Relaxed structures from a DFT study of the aqueous cleavage of the Si-Si bond of SiH2(OH)-Si(OH)3 (a cluster model of silicon) by water; 3 further explicit waters

They can include metastable forms and fragments. Learned potentials proposed many of the starting structures.

The reactants' complex (14 H, 8 O and 2 Si atoms, singlet), relaxed in B3LYP-D4 in a continuum of water:
24
pbc="F F F"
O 0.918 0.971 -1.617
Si 0.348 2.248 -0.708
Si -0.841 1.476 1.166
O -1.433 2.814 1.92
O -2.118 0.53 0.733
O 0.133 0.679 2.227
O -1.323 -1.976 0.002
O -0.806 -0.873 -2.452
O 2.767 -0.748 -0.529
O 1.045 -1.714 1.302
H 2.155 -0.114 -0.977
H 1.554 3.018 -0.307
H -0.506 3.135 -1.547
H -1.97 2.713 2.722
H -1.929 -0.409 0.479
H 0.489 -0.208 1.964
H -1.824 -2.787 0.176
H -0.468 -2.056 0.496
H -1.632 -0.492 -2.786
H -1.055 -1.339 -1.617
H 0.249 0.309 -1.96
H 3.049 -1.362 -1.223
H 1.743 -1.454 0.641
H 1.455 -2.36 1.896

The products' complex (14 H, 8 O and 2 Si atoms, singlet), relaxed in B3LYP-D4 in a continuum of water:
24
pbc="F F F"
O -1.863 0.627 0.132
Si -1.683 2.172 0.687
Si 0.82 -0.624 -2.343
O -0.792 -0.22 -2.212
O 1.153 -1.977 -1.491
O 1.65 0.685 -1.839
O 1.094 -1.67 1.195
O -0.137 2.701 0.557
O -1.517 -1.516 1.802
O 1.866 0.91 0.855
H -1.495 0.369 -0.751
H -2.142 2.106 2.093
H -2.496 3.133 -0.093
H -1.443 -0.852 -2.556
H 1.138 -1.938 -0.497
H 1.799 0.822 -0.868
H 0.14 -1.696 1.482
H 1.571 -2.294 1.764
H 1.147 -0.894 -3.75
H 2.71 1.128 1.28
H -1.726 -0.764 1.196
H -2.044 -2.261 1.474
H 0.602 2.075 0.767
H 1.646 -0.021 1.118

An intermediate (14 H, 8 O and 2 Si atoms, singlet), relaxed in B3LYP-D4 in a continuum of water:
24
pbc="F F F"
O 0.686 -2.146 -0.203
Si 0.633 -1.185 1.348
Si 1.409 0.862 0.477
O 0.383 2.117 0.925
O 1.496 1.015 -1.168
O 2.873 1.357 1.094
O -0.197 -0.901 -2.286
O -1.102 -1.397 1.23
O -2.232 -0.375 -0.821
O -2.069 2.124 -0.294
H 1.588 -2.456 -0.367
H 1.679 -2.103 1.927
H 0.41 -0.511 2.742
H 0.231 2.235 1.875
H 0.937 0.413 -1.708
H 3.619 0.743 1.02
H 0.173 -1.514 -1.564
H -0.197 -1.392 -3.121
H -1.543 -1.028 2.01
H -1.536 -0.563 -1.545
H -2.203 0.641 -0.645
H -1.832 -0.822 0.024
H -1.179 2.204 0.135
H -2.028 2.684 -1.085

An intermediate (14 H, 8 O and 2 Si atoms, singlet), relaxed in B3LYP-D4 in a continuum of water:
24
pbc="F F F"
O -0.543 0.375 -1.827
Si -1.519 1.39 -0.97
Si 2.214 -0.651 0.782
O 0.402 -0.84 1.237
O 1.873 0.035 -0.775
O 2.361 0.858 1.607
O -1.186 1.252 0.644
O -0.782 -2.964 0.389
O -1.262 -2.263 -2.176
O 0.586 2.899 1.636
H 2.45 -0.308 -1.475
H -1.313 2.8 -1.374
H -2.903 0.942 -1.222
H -0.057 -1.698 0.915
H 0.395 0.265 -1.489
H 2.804 0.791 2.466
H -0.228 -0.079 1.067
H -0.594 1.956 1.058
H -0.192 -3.734 0.394
H -0.981 -2.785 -0.569
H -1.055 -1.3 -2.12
H -2.196 -2.308 -2.428
H 1.288 2.197 1.675
H 0.437 3.169 2.555
